Relaxed crystal structures

MgAl3B2 (P3m1), relaxed in r2SCAN:
{"group": "P3m1", "cell": {"a": 3.013, "c": 20.151}, "sites": [["Al", "1a", 0, 0, 0], ["B", "1b", "1/3", "2/3", 0.0756], ["B", "1c", "2/3", "1/3", 0.0761], ["Mg", "1a", 0, 0, 0.166], ["B", "1b", "1/3", "2/3", 0.2515], ["B", "1c", "2/3", "1/3", 0.2512], ["Mg", "1a", 0, 0, 0.3355], ["Al", "1b", "1/3", "2/3", 0.4551], ["Al", "1c", "2/3", "1/3", 0.5638], ["Al", "1a", 0, 0, 0.6731], ["Al", "1b", "1/3", "2/3", 0.7824], ["Al", "1c", "2/3", "1/3", 0.8908]]}
